Relaxed structures: Pa-3 PtAs2(100) on Pnnm FeSe2(101)

1 cell of PtAs2(100) on 1 of FeSe2(101), with [001] along [010]; the film is strained by −0.6% and −4.2% in the plane and +1.6% along its normal. The learned potential PET-MAD placed the film on the substrate, for up to three pairs of terminations. DFT then relaxed up to 6 Å on each side of the interface, with the rest of the substrate held and the rest of the film rigid, and the same atoms of each slab alone.

The interface (32 As, 16 Fe, 16 Pt and 32 Se atoms), relaxed in r2SCAN+rVV10:
96
Lattice="5.745 0 0 0 5.9593 0 0 0 60.48" pbc="T T F"
Se 2.106 2.134 7.418
Se 0.755 5.115 7.416
Fe 2.791 0.012 8.142
Fe 0.078 2.991 8.141
Se 4.98 0.79 8.517
Se 3.631 3.77 8.515
Se 2.111 0.094 10.266
Se 0.758 3.074 10.265
Fe 0.002 0.926 10.827
Fe 2.87 3.907 10.827
Se 3.629 1.742 11.44
Se 4.986 4.72 11.441
Se 0.75 0.949 13.075
Se 2.122 3.929 13.075
Fe 2.873 1.764 13.685
Fe 0 4.744 13.685
Se 4.995 2.579 14.295
Se 3.623 5.559 14.295
Se 2.122 1.788 15.934
Se 0.75 4.768 15.934
Fe 0 2.603 16.544
Fe 2.873 5.583 16.544
Se 4.995 0.439 17.154
Se 3.623 3.418 17.154
Se 0.75 2.627 18.793
Se 2.122 5.607 18.793
Fe 0 0.463 19.403
Fe 2.873 3.442 19.403
Se 3.623 1.278 20.014
Se 4.995 4.257 20.014
Se 0.75 0.487 21.652
Se 2.122 3.466 21.652
Fe 2.873 1.302 22.262
Fe 0 4.281 22.262
Se 4.995 2.117 22.873
Se 3.623 5.096 22.873
Se 2.121 1.325 24.507
Se 0.745 4.307 24.503
Fe 0.002 2.151 25.117
Fe 2.859 5.115 25.121
Se 3.621 2.955 25.721
Se 4.986 5.939 25.735
Se 0.779 2.193 27.366
Se 2.075 5.115 27.378
Fe 5.687 0.087 28.005
Fe 2.933 2.944 27.98
Se 3.543 0.722 28.536
Se 5.048 3.865 28.564
As 0.291 0.97 30.243
As 2.963 2.77 30.35
Pt 5.246 3.299 31.025
Pt 2.506 0.46 31.064
As 4.705 5.619 31.746
As 1.727 4.142 31.766
As 1.824 1.081 33.33
As 4.689 2.649 33.318
Pt 5.346 0.364 34.043
Pt 2.461 3.362 34.037
As 0.236 4.042 34.77
As 3.118 5.635 34.772
As 0.241 1.066 36.343
As 3.12 2.662 36.339
Pt 2.477 0.369 37.074
Pt 5.35 3.349 37.074
As 1.834 4.034 37.803
As 4.715 5.631 37.804
As 1.835 1.057 39.386
As 4.713 2.65 39.387
Pt 5.35 0.368 40.119
Pt 2.476 3.35 40.118
As 0.238 4.045 40.85
As 3.121 5.643 40.853
As 0.241 1.066 42.434
As 3.12 2.662 42.43
Pt 2.477 0.369 43.165
Pt 5.35 3.349 43.165
As 1.834 4.034 43.895
As 4.715 5.631 43.896
As 1.835 1.057 45.478
As 4.713 2.65 45.479
Pt 5.35 0.368 46.211
Pt 2.476 3.35 46.21
As 0.238 4.045 46.941
As 3.121 5.643 46.944
As 0.243 1.081 48.526
As 3.118 2.646 48.523
Pt 2.463 0.381 49.251
Pt 5.336 3.349 49.253
As 1.819 4.053 49.954
As 4.691 5.634 49.958
As 1.844 1.059 51.645
As 4.712 2.67 51.644
Pt 5.324 0.321 52.177
Pt 2.447 3.409 52.174
As 0.283 4.101 53.059
As 3.159 5.585 53.058

The strained slab of Pa-3 PtAs2(100) alone (32 As and 16 Pt atoms), relaxed in r2SCAN+rVV10:
48
Lattice="5.745 0 0 0 5.9593 0 0 0 35.84" pbc="T T F"
As 0.353 1.101 6.484
As 3.226 2.626 6.483
Pt 2.509 0.424 7.409
Pt 5.382 3.303 7.408
As 1.902 4.028 7.93
As 4.774 5.658 7.931
As 1.795 1.076 9.601
As 4.668 2.65 9.599
Pt 5.325 0.364 10.311
Pt 2.453 3.363 10.309
As 0.229 4.053 11.04
As 3.101 5.633 11.041
As 0.229 1.067 12.621
As 3.109 2.663 12.617
Pt 2.465 0.369 13.352
Pt 5.338 3.35 13.352
As 1.822 4.035 14.082
As 4.704 5.632 14.083
As 1.823 1.058 15.665
As 4.701 2.651 15.666
Pt 5.339 0.368 16.398
Pt 2.464 3.35 16.397
As 0.227 4.045 17.128
As 3.11 5.644 17.131
As 0.229 1.067 18.713
As 3.109 2.663 18.709
Pt 2.465 0.369 19.444
Pt 5.338 3.35 19.444
As 1.822 4.035 20.173
As 4.704 5.632 20.174
As 1.823 1.058 21.756
As 4.701 2.651 21.757
Pt 5.339 0.368 22.489
Pt 2.464 3.35 22.488
As 0.227 4.045 23.22
As 3.11 5.644 23.223
As 0.232 1.081 24.805
As 3.107 2.647 24.801
Pt 2.452 0.381 25.53
Pt 5.324 3.35 25.531
As 1.808 4.053 26.233
As 4.68 5.635 26.236
As 1.833 1.06 27.923
As 4.7 2.67 27.922
Pt 5.313 0.322 28.456
Pt 2.435 3.409 28.453
As 0.272 4.101 29.337
As 3.148 5.586 29.336
